Relaxed structures: P-62m Pt2Ge(10-11) on Fm-3m TiN(100)

2 cells of Pt2Ge(10-11) on 10 of TiN(100), with [1-210] along [01-3]; the film is strained by −0.3% and −1.7% in the plane and +1.7% along its normal. The learned potential PET-MAD placed the film on the substrate, for up to three pairs of terminations. DFT then relaxed up to 6 Å on each side of the interface, with the rest of the substrate held and the rest of the film rigid, and the same atoms of each slab alone.

The interface (24 Ge, 60 N, 48 Pt and 60 Ti atoms), relaxed in r2SCAN+rVV10:
192
Lattice="2.9929 5.9858 0 -11.9716 5.9858 0 0 0 38.4" pbc="T T F"
N -5.984 2.993 7.153
N -2.991 2.993 7.153
N 0.001 2.992 7.153
N -11.97 5.985 7.153
N -8.977 5.985 7.153
N -5.984 5.985 7.153
N -2.991 5.985 7.153
N 0.001 5.985 7.153
N -8.977 8.978 7.153
N -5.984 8.978 7.153
Ti -1.496 1.494 7.336
Ti -7.482 4.487 7.336
Ti -4.489 4.487 7.336
Ti -1.496 4.487 7.336
Ti 1.497 4.487 7.336
Ti -10.475 7.48 7.336
Ti -7.482 7.48 7.336
Ti -4.489 7.48 7.336
Ti -1.496 7.48 7.336
Ti -7.482 10.473 7.336
N -1.497 1.495 9.316
Ti -2.995 2.991 9.337
Ti -0.002 2.991 9.337
N -7.482 4.488 9.316
N -4.49 4.488 9.316
N -1.497 4.488 9.316
N 1.496 4.488 9.316
Ti -8.981 5.984 9.337
Ti -5.988 5.984 9.337
Ti -2.995 5.984 9.337
Ti -0.002 5.984 9.337
Ti 2.991 5.984 9.337
N -10.475 7.48 9.316
N -7.482 7.48 9.316
N -4.49 7.48 9.316
N -1.497 7.48 9.316
Ti -8.981 8.977 9.337
Ti -5.988 8.977 9.337
Ti -2.995 8.977 9.337
N -7.482 10.473 9.316
Ti -1.499 1.496 11.417
N -2.993 2.992 11.446
N 0 2.992 11.446
Ti -7.485 4.489 11.417
Ti -4.492 4.489 11.417
Ti -1.499 4.489 11.417
Ti 1.494 4.489 11.417
N -8.979 5.984 11.446
N -5.986 5.984 11.446
N -2.993 5.984 11.446
N 0 5.984 11.446
N 2.992 5.984 11.446
Ti -10.478 7.482 11.417
Ti -7.485 7.482 11.417
Ti -4.492 7.482 11.417
Ti -1.499 7.482 11.417
N -8.979 8.977 11.446
N -5.986 8.977 11.446
N -2.993 8.977 11.446
Ti -7.485 10.475 11.417
N -1.5 1.5 13.519
Ti -3.003 2.991 13.541
N -7.48 4.483 13.543
N -4.493 4.484 13.533
N -1.501 4.492 13.542
N 1.492 4.489 13.513
Ti -5.98 5.975 13.542
Ti 0.001 5.995 13.544
N -10.476 7.48 13.532
N -7.481 7.473 13.521
N -4.49 7.478 13.525
N -1.497 7.479 13.525
N -7.481 10.472 13.52
Ti -0.002 2.992 13.558
Ti -8.976 5.981 13.568
Ti -3.003 5.986 13.579
Ti 2.985 5.985 13.559
Ti -8.973 8.978 13.55
Ti -5.985 8.964 13.562
Ti -2.987 8.973 13.557
Ti -1.524 1.515 15.629
Ti -1.498 4.483 15.648
Ti 1.497 4.504 15.628
Ti -10.466 7.492 15.625
Ti -7.471 7.451 15.636
Ti -4.514 7.463 15.646
Ti -7.488 10.461 15.634
N 0.002 0.007 15.685
N -2.999 2.995 15.707
N 0.006 2.995 15.672
Ti -7.463 4.479 15.651
Ti -4.492 4.479 15.662
N -8.985 5.971 15.687
N -5.985 5.968 15.704
N -2.993 5.984 15.71
N 0.003 5.988 15.698
Ti -1.482 7.491 15.655
N -8.976 8.973 15.685
N -5.99 8.969 15.689
N -2.997 8.964 15.703
N -1.478 1.515 17.7
Ti 0.025 2.985 17.692
N -7.478 4.47 17.727
N -1.493 4.487 17.693
N 1.516 4.495 17.67
Ti -9.014 5.987 17.712
Ti -3.006 6.006 17.728
Ti 2.959 5.975 17.72
N -7.492 7.438 17.694
N -1.462 7.449 17.698
N -4.529 7.451 17.733
Ti -6.054 8.902 17.746
N -7.517 10.497 17.712
N -4.484 4.491 17.774
Ti 0.065 6.016 17.841
N -10.472 7.476 17.78
Ti -8.941 9.022 17.759
Ti -2.985 8.973 17.82
Ti -3.02 2.958 17.941
Ti -5.964 5.99 17.963
Pt -1.197 4.39 19.719
Pt -8.022 4.302 19.769
Pt -10.435 8.019 19.86
Pt -2.86 8.496 20.274
Pt -7.587 8.484 20.41
Pt -3.083 2.552 20.606
Pt -6.092 6.011 20.597
Pt 1.126 5.969 20.606
Ge -8.81 6.332 20.836
Ge -1.391 6.501 20.857
Ge -9.239 10.142 20.87
Ge -0.679 2.192 20.954
Ge -5.198 8.214 21.118
Ge -4.553 4.223 21.536
Pt -11.231 6.171 21.828
Pt -3.632 6.384 21.934
Pt -6.207 10.27 22.291
Pt -1.669 4.322 22.394
Pt 1.056 3.362 22.459
Pt -6.552 3.517 22.807
Pt -8.879 7.423 23.044
Pt -1.356 7.607 23.111
Pt -1.527 1.557 23.367
Pt -6.027 7.591 23.52
Ge 0.169 5.442 23.712
Ge -7.311 5.523 23.937
Pt -4.702 5.066 24.213
Ge -11.103 7.337 24.201
Ge -7.609 9.296 24.179
Pt -9.37 11.056 24.192
Ge -3.575 7.349 24.27
Ge -2.832 3.214 24.556
Pt -9.543 5.352 24.992
Pt -1.954 5.433 24.997
Pt -0.129 3.334 25.398
Pt -4.619 9.319 25.398
Pt -4.856 2.618 25.752
Pt -9.345 8.604 25.752
Pt -7.141 6.831 26.11
Pt 0.342 6.831 26.11
Pt 0.099 0.71 26.566
Pt -4.391 6.696 26.566
Ge -5.669 4.647 26.776
Ge 1.813 4.647 26.776
Ge -9.393 6.497 27.271
Ge -1.911 6.497 27.271
Pt -3.168 4.296 27.419
Pt -7.658 10.281 27.419
Ge -1.147 2.558 27.679
Ge -5.636 8.544 27.679
Pt -7.645 4.86 28.122
Pt -0.163 4.86 28.122
Pt -10.597 8.389 28.396
Pt -3.115 8.389 28.396
Pt -3.249 1.808 28.743
Pt -7.738 7.794 28.743
Pt -0.917 0.556 29.547
Pt -5.406 6.542 29.547
Pt -10.128 5.888 29.688
Pt -2.645 5.888 29.688
Ge -3.722 3.823 30.114
Ge -8.211 9.809 30.114
Pt -1.256 3.432 30.254
Pt -5.745 9.417 30.254
Pt -6.043 4.047 30.621
Pt 1.439 4.047 30.621
Ge -7.674 5.843 30.62
Ge -0.192 5.843 30.62
Ge 0.528 1.779 31.038
Ge -3.962 7.765 31.038
Pt -8.995 7.78 31.244
Pt -1.513 7.78 31.244

The strained slab of P-62m Pt2Ge(10-11) alone (24 Ge and 48 Pt atoms), relaxed in r2SCAN+rVV10:
72
Lattice="2.9929 5.9858 0 -11.9716 5.9858 0 0 0 25.6" pbc="T T F"
Pt -0.721 4.005 7.245
Pt -5.21 9.991 7.246
Ge -0.661 1.589 7.251
Ge -5.151 7.575 7.254
Pt -10.316 8.514 7.443
Pt -2.833 8.514 7.445
Ge -8.997 6.244 7.793
Ge -1.513 6.243 7.794
Pt -6.142 5.46 7.853
Pt 1.34 5.461 7.852
Pt -2.936 2.086 8.08
Pt -7.427 8.072 8.079
Ge -4.373 3.963 8.9
Ge -8.863 9.95 8.898
Pt -11.238 6.359 8.953
Pt -3.753 6.357 8.953
Pt -1.91 4.224 9.636
Pt -6.402 10.21 9.636
Pt -6.703 3.456 9.904
Pt 0.782 3.455 9.904
Pt -8.936 7.361 10.226
Pt -1.454 7.364 10.227
Pt -1.559 1.519 10.472
Pt -6.048 7.506 10.469
Ge -7.326 5.49 11.029
Ge 0.156 5.489 11.027
Pt -4.738 4.99 11.303
Pt -9.227 10.976 11.303
Ge -11.15 7.313 11.362
Ge -3.669 7.313 11.362
Ge -2.787 3.116 11.835
Ge -7.277 9.101 11.835
Pt -9.524 5.412 12.184
Pt -2.042 5.412 12.184
Pt -0.156 3.301 12.561
Pt -4.645 9.286 12.561
Pt -4.882 2.585 12.915
Pt -9.371 8.571 12.915
Pt -7.167 6.798 13.273
Pt 0.315 6.798 13.273
Pt 0.072 0.677 13.73
Pt -4.417 6.662 13.73
Ge -5.696 4.614 13.939
Ge 1.787 4.614 13.939
Ge -9.42 6.464 14.434
Ge -1.938 6.464 14.434
Pt -3.195 4.262 14.582
Pt -7.684 10.248 14.582
Ge -1.173 2.525 14.842
Ge -5.663 8.511 14.842
Pt -7.671 4.826 15.286
Pt -0.189 4.826 15.286
Pt -10.624 8.356 15.559
Pt -3.141 8.356 15.559
Pt -3.275 1.775 15.907
Pt -7.765 7.761 15.907
Pt -0.943 0.523 16.711
Pt -5.433 6.508 16.711
Pt -10.154 5.854 16.852
Pt -2.672 5.854 16.852
Ge -3.748 3.79 17.278
Ge -8.237 9.776 17.278
Pt -1.282 3.398 17.418
Pt -5.771 9.384 17.418
Pt -6.069 4.014 17.784
Pt 1.413 4.014 17.784
Ge -7.7 5.81 17.784
Ge -0.218 5.81 17.784
Ge 0.501 1.746 18.202
Ge -3.988 7.732 18.202
Pt -9.021 7.747 18.408
Pt -1.539 7.747 18.408

The interface (24 Ge, 60 N, 48 Pt and 60 Ti atoms), relaxed in r2SCAN+rVV10:
192
Lattice="2.9929 5.9858 0 -11.9716 5.9858 0 0 0 38.4" pbc="T T F"
N -5.984 2.993 7.181
N -2.991 2.993 7.181
N 0.001 2.992 7.181
N -11.97 5.985 7.181
N -8.977 5.985 7.181
N -5.984 5.985 7.181
N -2.991 5.985 7.181
N 0.001 5.985 7.181
N -8.977 8.978 7.181
N -5.984 8.978 7.181
Ti -1.496 1.494 7.363
Ti -7.482 4.487 7.363
Ti -4.489 4.487 7.363
Ti -1.496 4.487 7.363
Ti 1.497 4.487 7.363
Ti -10.475 7.48 7.363
Ti -7.482 7.48 7.363
Ti -4.489 7.48 7.363
Ti -1.496 7.48 7.363
Ti -7.482 10.473 7.363
N -1.497 1.495 9.344
N -7.482 4.488 9.344
N -4.49 4.488 9.344
N -1.497 4.488 9.344
N 1.496 4.488 9.344
N -10.475 7.48 9.344
N -7.482 7.48 9.344
N -4.49 7.48 9.344
N -1.497 7.48 9.344
N -7.482 10.473 9.344
Ti -2.995 2.991 9.364
Ti -0.002 2.991 9.364
Ti -8.981 5.984 9.364
Ti -5.988 5.984 9.364
Ti -2.995 5.984 9.364
Ti -0.002 5.984 9.364
Ti 2.991 5.984 9.364
Ti -8.981 8.977 9.364
Ti -5.988 8.977 9.364
Ti -2.995 8.977 9.364
Ti -1.499 1.496 11.444
Ti -7.485 4.489 11.444
Ti -4.492 4.489 11.444
Ti -1.499 4.489 11.444
Ti 1.494 4.489 11.444
Ti -10.478 7.482 11.444
Ti -7.485 7.482 11.444
Ti -4.492 7.482 11.444
Ti -1.499 7.482 11.444
Ti -7.485 10.475 11.444
N -2.993 2.992 11.474
N 0 2.992 11.474
N -8.979 5.984 11.474
N -5.986 5.984 11.474
N -2.993 5.984 11.474
N 0 5.984 11.474
N 2.992 5.984 11.474
N -8.979 8.977 11.474
N -5.986 8.977 11.474
N -2.993 8.977 11.474
N -1.497 1.492 13.545
N -1.499 4.487 13.542
N 1.498 4.482 13.543
N -10.473 7.471 13.546
N -1.499 7.482 13.546
Ti -5.991 2.999 13.597
Ti -2.993 2.988 13.587
Ti 0.003 2.988 13.583
N -7.484 4.488 13.56
N -4.49 4.49 13.57
Ti -8.97 5.978 13.573
Ti -5.994 5.987 13.586
Ti -2.996 5.988 13.586
Ti -0.004 5.98 13.573
Ti 2.991 5.982 13.586
N -7.483 7.479 13.553
N -4.49 7.478 13.557
Ti -8.98 8.962 13.581
Ti -5.981 8.972 13.603
N -7.481 10.467 13.572
Ti -1.506 1.464 15.646
N -5.984 2.994 15.729
N -2.986 2.992 15.691
N 0 2.974 15.693
Ti -7.488 4.506 15.691
Ti -4.488 4.506 15.679
Ti -1.487 4.501 15.659
Ti 1.498 4.477 15.657
N -8.98 5.971 15.733
N -5.98 5.988 15.736
N -2.986 5.983 15.735
N 0.003 5.975 15.711
Ti -10.456 7.44 15.653
Ti -7.498 7.461 15.675
Ti -4.482 7.47 15.685
Ti -1.489 7.471 15.661
N -8.986 8.963 15.729
N -5.986 8.969 15.743
Ti -7.485 10.472 15.678
N -8.985 11.955 15.709
Ti -2.937 2.952 17.705
Ti 0.011 2.977 17.695
N 1.473 4.444 17.705
N -1.464 4.453 17.713
Ti 2.957 5.996 17.749
N -7.509 7.486 17.734
N -1.479 7.499 17.728
N -7.494 10.469 17.74
N -1.496 1.503 17.783
N -7.481 4.472 17.79
N -4.484 4.49 17.769
Ti -0.013 5.947 17.834
Ti -2.921 6.015 17.812
N -10.5 7.451 17.755
N -4.441 7.497 17.787
Ti -9.045 8.922 17.824
Ti -5.977 8.94 17.762
Ti -2.982 8.963 17.753
Ti -6.006 6.003 17.854
Ti -8.961 5.994 17.953
Pt -3.927 4.377 19.802
Pt -7.828 10.457 19.783
Pt 1.73 6.433 20.202
Pt -5.862 6.385 20.403
Pt -1.189 6.199 20.47
Pt -8.661 6.131 20.551
Ge -2.882 2.354 20.73
Ge 0.416 4.427 20.688
Ge -7.033 4.294 20.763
Ge -7.357 8.282 20.807
Pt -9.865 8.696 20.811
Ge -3.611 6.489 21.319
Ge -11.04 6.568 21.312
Pt -2.397 8.571 21.406
Pt -0.614 2.576 21.896
Pt -5.17 8.547 22.074
Pt -2.772 4.401 22.336
Pt -7.306 10.392 22.449
Pt 1.888 5.068 22.676
Pt -5.642 5.034 22.839
Pt 0.141 7.3 23.116
Pt -7.427 7.278 23.181
Ge -8.274 5.043 23.606
Ge -0.791 5.085 23.55
Pt -10.245 6.938 23.737
Pt -2.703 6.872 23.799
Ge -9.023 9.13 23.824
Ge -4.493 3.121 23.857
Ge -0.797 1.313 24.441
Ge -5.311 7.262 24.424
Pt 0.521 3.356 24.614
Pt -3.988 9.27 24.704
Pt -2.297 3.463 25.093
Pt -6.804 9.465 25.125
Pt -4.531 5.248 25.454
Pt -9.02 11.234 25.454
Pt -7.272 5.947 25.812
Pt 0.211 5.947 25.812
Pt -9.126 8.14 26.18
Pt -1.644 8.14 26.18
Ge -9.82 5.748 26.42
Ge -2.338 5.748 26.42
Ge -6.252 3.98 27.055
Ge 1.23 3.98 27.055
Pt 0.224 1.572 27.175
Pt -4.265 7.558 27.175
Ge -2.399 2.112 27.307
Ge -6.889 8.098 27.307
Pt -1.163 4.131 27.897
Pt -5.652 10.116 27.897
Pt -4.021 3.866 28.256
Pt -8.51 9.852 28.256
Pt -6.34 6.073 28.508
Pt 1.142 6.073 28.508
Pt -9.158 6.797 28.627
Pt -1.676 6.797 28.627
Pt 1.121 3 29.49
Pt -3.368 8.986 29.49
Ge -11.527 6.601 29.563
Ge -4.045 6.601 29.563
Pt -2.539 4.77 30.351
Pt -7.028 10.756 30.351
Pt -1.3 2.144 30.523
Pt -5.789 8.129 30.523
Ge -4.1 2.924 30.668
Ge -8.589 8.91 30.668
Pt -5.455 5.109 30.963
Pt 2.027 5.109 30.963
Pt -7.885 6.617 30.979
Pt -0.403 6.617 30.979
Ge -7.76 4.207 31.196
Ge -0.278 4.207 31.196

The strained slab of P-62m Pt2Ge(10-11) alone (24 Ge and 48 Pt atoms), relaxed in r2SCAN+rVV10:
72
Lattice="2.9929 5.9858 0 -11.9716 5.9858 0 0 0 25.6" pbc="T T F"
Pt -4.018 3.859 7.194
Pt -8.507 9.845 7.194
Ge -6.488 3.965 7.537
Ge 0.994 3.964 7.537
Ge -10.489 6.029 7.643
Ge -3.006 6.029 7.642
Pt -5.413 6.249 7.638
Pt 2.07 6.248 7.637
Ge -2.663 1.987 7.869
Ge -7.152 7.973 7.869
Pt -8.128 5.696 8.232
Pt -0.646 5.696 8.231
Pt -9.806 8.057 8.784
Pt -2.323 8.057 8.785
Pt -0.561 2.641 9.092
Pt -5.05 8.627 9.092
Pt -2.79 4.365 9.594
Pt -7.279 10.35 9.594
Pt -5.692 4.763 9.973
Pt 1.791 4.763 9.973
Pt -7.251 7.234 10.474
Pt 0.232 7.234 10.473
Ge -8.171 4.865 10.761
Ge -0.689 4.865 10.761
Ge -0.436 0.979 11.035
Ge -4.925 6.964 11.034
Ge -4.422 3.014 11.088
Ge -8.911 9 11.088
Pt -9.99 6.628 11.166
Pt -2.507 6.628 11.166
Pt 0.488 3.074 11.952
Pt -4.002 9.06 11.953
Pt -2.267 3.368 12.374
Pt -6.756 9.354 12.374
Pt -4.545 5.154 12.674
Pt -9.035 11.14 12.674
Pt -7.286 5.854 13.032
Pt 0.196 5.854 13.032
Pt -9.141 8.047 13.399
Pt -1.658 8.047 13.399
Ge -9.835 5.654 13.64
Ge -2.353 5.654 13.64
Ge -6.267 3.886 14.274
Ge 1.215 3.886 14.274
Pt 0.209 1.479 14.394
Pt -4.28 7.465 14.394
Ge -2.414 2.019 14.526
Ge -6.904 8.005 14.526
Pt -1.177 4.037 15.116
Pt -5.667 10.023 15.116
Pt -4.035 3.773 15.476
Pt -8.525 9.759 15.476
Pt -6.355 5.979 15.728
Pt 1.128 5.979 15.728
Pt -9.172 6.704 15.846
Pt -1.69 6.704 15.846
Pt 1.107 2.907 16.71
Pt -3.383 8.893 16.71
Ge -11.542 6.508 16.783
Ge -4.059 6.508 16.783
Pt -2.553 4.677 17.57
Pt -7.043 10.662 17.57
Pt -1.315 2.05 17.743
Pt -5.804 8.036 17.743
Ge -4.115 2.831 17.887
Ge -8.604 8.817 17.887
Pt -5.47 5.016 18.183
Pt 2.012 5.016 18.183
Pt -7.9 6.524 18.198
Pt -0.418 6.524 18.198
Ge -7.775 4.114 18.415
Ge -0.292 4.114 18.415
